Relaxed point defects in Bi14Mo5O36 (C2)

Each is one defect in a periodic cell, named by the atoms that it adds and removes. Nearby atoms may have rearranged, and its site needn't be the most stable one. Unless it was free, the lattice is the bulk crystal's, which may come from another functional.

Mo in place of one Bi atom (Bi27Mo11O72, charge +3), loosely relaxed in r2SCAN:
110
Lattice="1.4572 -5.6651 -8.5401 -1.4572 -5.6651 8.5401 -17.2407 -2.8326 -0.0617" pbc="T T T"
O -13.227 -8.018 -7.719
O -0.377 -6.579 -7.006
Bi -9.847 -8.385 -6.642
O -3.221 -7.638 -6.409
Bi -15.438 -8.548 -5.88
O -8.225 -7.153 -5.903
O -5.894 -6.198 -5.432
O -11.115 -7.214 -5.345
O -13.846 -7.129 -4.958
O -13.835 -9.935 -4.887
Bi -3.712 -5.703 -4.712
Bi -6.568 -8.082 -4.644
O 0.711 -7.216 -4.341
O 0.729 -4.394 -4.344
Bi -9.354 -5.148 -4.107
Bi -12.273 -8.584 -3.965
O -2.064 -7.049 -3.823
O -1.941 -4.137 -3.712
Bi -14.981 -5.757 -3.512
Bi -14.934 -11.333 -3.425
O -4.805 -7.09 -3.293
O -4.669 -10.027 -3.196
O -4.666 -4.316 -3.193
O -9.809 -9.045 -3.091
Bi -0.455 -5.686 -2.813
O -7.74 -7.295 -2.73
O -7.576 -4.304 -2.694
O -11.597 -5.647 -2.586
O -12.544 -10.616 -2.391
Bi -3.245 -8.499 -2.291
Bi -3.116 -2.892 -2.289
Bi -5.897 -5.521 -1.875
O -15.518 -9.439 -1.771
Mo -8.932 -8.295 -1.778
O -13.587 -7.455 -1.673
Bi -8.711 -2.657 -1.689
O -16.478 -6.795 -1.435
O -16.427 -12.391 -1.252
Mo -11.567 -11.101 -0.964
O -7.951 -9.494 -1.006
O -2.149 -10.426 -0.854
O -1.168 -7.539 -0.94
O -9.927 -7.035 -0.853
O -2.068 -4.75 -0.917
O -1.139 -1.952 -0.928
Mo -11.47 -5.61 -0.824
Mo -14.24 -2.993 -0.766
Mo -14.482 -8.533 -0.624
O -12.982 -4.325 -0.574
O -10.556 -9.725 -0.474
O -5.054 -9.2 -0.535
O -5.293 -3.587 -0.509
O -4.189 -0.958 -0.378
O -4.015 -6.644 -0.274
O -10.292 -4.421 -0.309
Mo -0.008 -3.007 -0.067
Mo -0.014 -8.525 -0.01
O -13.273 -9.626 0.087
O -6.852 -1.339 0.249
O -6.825 -7.085 0.348
Mo -2.908 -11.303 0.49
O -12.158 -6.544 0.544
Mo -2.787 -5.625 0.493
O -12.046 -11.944 0.566
O -16.042 -4.828 0.671
O -16.067 -10.355 0.779
O -15.145 -7.646 0.81
Mo -5.75 -8.373 0.896
Mo -5.787 -2.602 0.899
O -0.731 -9.494 1.309
O -0.747 -3.918 1.289
Bi -8.534 -11.141 1.51
O -3.724 -10.229 1.6
O -1.757 -6.576 1.615
Bi -8.533 -5.559 1.587
O -3.672 -4.544 1.551
O -6.829 -9.522 1.743
Bi -11.328 -8.47 1.735
O -6.945 -3.595 1.853
Bi -13.996 -11.454 2.159
O -4.741 -7.732 2.227
Bi -14.17 -5.793 2.151
O -9.868 -7.008 2.62
Bi -16.875 -8.555 2.684
O -9.732 -9.841 2.798
O -9.789 -4.263 2.891
O -12.548 -9.955 3.135
O -12.61 -7.181 3.16
O -7.35 -6.17 3.204
O -12.555 -4.322 3.164
Bi -2.418 -8.47 3.271
Bi -2.399 -2.844 3.311
O -15.283 -7.05 3.61
O -15.239 -9.99 3.669
Bi -5.144 -5.696 3.824
Bi -7.88 -8.093 4.137
Bi -11.006 -5.675 4.101
O -0.771 -7.243 4.244
O -0.756 -4.386 4.241
Bi -13.63 -8.593 4.554
O -3.5 -7.037 4.746
O -3.423 -4.148 4.843
O -11.345 -8.823 5.184
O -6.195 -7.102 5.329
O -8.991 -6.965 5.628
Bi -1.903 -5.648 5.728
O -16.911 -9.321 6.685
Bi -7.228 -5.626 6.737
O -14.869 -7.423 6.871
O -11.826 -6.545 6.883

Mo in place of one Bi atom (Bi27Mo11O72, charge +2, atomic moments summing to 0.9 μB), loosely relaxed in r2SCAN:
110
Lattice="1.4572 -5.6651 -8.5401 -1.4572 -5.6651 8.5401 -17.2407 -2.8326 -0.0617" pbc="T T T"
O -13.243 -7.997 -7.695
O -0.369 -6.609 -7.027
Bi -9.851 -8.455 -6.686
O -3.252 -7.672 -6.392
O -8.22 -7.208 -5.964
Bi -15.42 -8.541 -5.873
O -11.12 -7.234 -5.376
O -5.927 -6.194 -5.409
O -13.845 -7.113 -4.954
O -13.845 -9.899 -4.867
Bi -3.727 -5.717 -4.708
Bi -6.585 -8.095 -4.649
O 0.706 -7.214 -4.336
O 0.727 -4.383 -4.342
Bi -9.386 -5.153 -4.109
Bi -12.264 -8.575 -3.97
O -2.063 -7.047 -3.816
O -1.944 -4.145 -3.721
Bi -14.978 -5.73 -3.499
Bi -14.895 -11.318 -3.423
O -4.81 -7.118 -3.302
O -4.688 -10.04 -3.192
O -4.661 -4.347 -3.183
O -9.803 -9.047 -3.122
O -7.73 -7.308 -2.758
Bi -0.447 -5.692 -2.822
O -7.606 -4.328 -2.662
O -11.623 -5.53 -2.622
O -12.55 -10.598 -2.411
Bi -3.254 -8.514 -2.291
Bi -3.126 -2.901 -2.298
Bi -5.915 -5.54 -1.877
O -15.439 -9.367 -1.82
Mo -8.93 -8.311 -1.79
O -13.49 -7.371 -1.568
Bi -8.77 -2.726 -1.637
O -16.443 -6.803 -1.393
O -16.417 -12.4 -1.244
Mo -11.582 -11.101 -0.978
O -7.94 -9.508 -1.02
O -1.153 -7.543 -0.974
O -1.141 -1.962 -0.962
O -9.903 -7.044 -0.878
Mo -11.461 -5.611 -0.854
O -2.034 -4.734 -0.913
O -2.157 -10.438 -0.844
Mo -14.242 -2.954 -0.758
Mo -14.441 -8.495 -0.617
O -10.549 -9.733 -0.512
O -5.041 -9.207 -0.517
O -12.984 -4.232 -0.529
O -5.287 -3.603 -0.516
O -4.196 -0.985 -0.365
O -3.993 -6.626 -0.303
O -10.211 -4.356 -0.315
Mo -0.02 -3.003 -0.065
Mo -0.006 -8.517 -0.019
O -13.247 -9.616 0.073
O -6.851 -1.346 0.249
O -6.823 -7.088 0.33
Mo -2.915 -11.325 0.492
Mo -2.769 -5.621 0.485
O -12.043 -11.936 0.562
O -16.052 -10.327 0.728
O -12.102 -6.427 0.692
O -16.068 -4.819 0.672
Mo -5.763 -8.381 0.897
O -15.098 -7.656 0.852
Mo -5.797 -2.62 0.889
O -0.718 -9.468 1.313
O -0.75 -3.915 1.301
Bi -8.565 -11.158 1.518
O -3.715 -10.258 1.624
O -1.745 -6.593 1.592
Bi -8.577 -5.565 1.555
O -3.656 -4.553 1.553
O -6.842 -9.523 1.746
Bi -11.353 -8.421 1.725
O -6.972 -3.625 1.807
Bi -13.98 -11.48 2.148
Bi -14.11 -5.809 2.119
O -4.738 -7.735 2.212
Bi -16.855 -8.53 2.692
O -9.855 -7.044 2.671
O -9.746 -9.861 2.8
O -9.815 -4.293 2.884
O -12.568 -9.954 3.14
O -12.615 -7.189 3.194
O -7.363 -6.17 3.189
O -12.57 -4.338 3.187
Bi -2.415 -8.476 3.268
Bi -2.391 -2.855 3.322
O -15.281 -7.046 3.619
O -15.267 -9.979 3.68
Bi -5.172 -5.709 3.824
Bi -7.956 -8.067 4.123
Bi -11.014 -5.685 4.136
O -0.761 -4.388 4.24
O -0.783 -7.241 4.254
Bi -13.64 -8.623 4.585
O -3.508 -7.045 4.742
O -3.428 -4.153 4.848
O -11.341 -8.824 5.176
O -6.211 -7.113 5.325
O -9.009 -6.956 5.652
Bi -1.893 -5.661 5.728
O -16.886 -9.325 6.666
Bi -7.26 -5.659 6.733
O -14.883 -7.367 6.871
O -11.862 -6.559 6.861
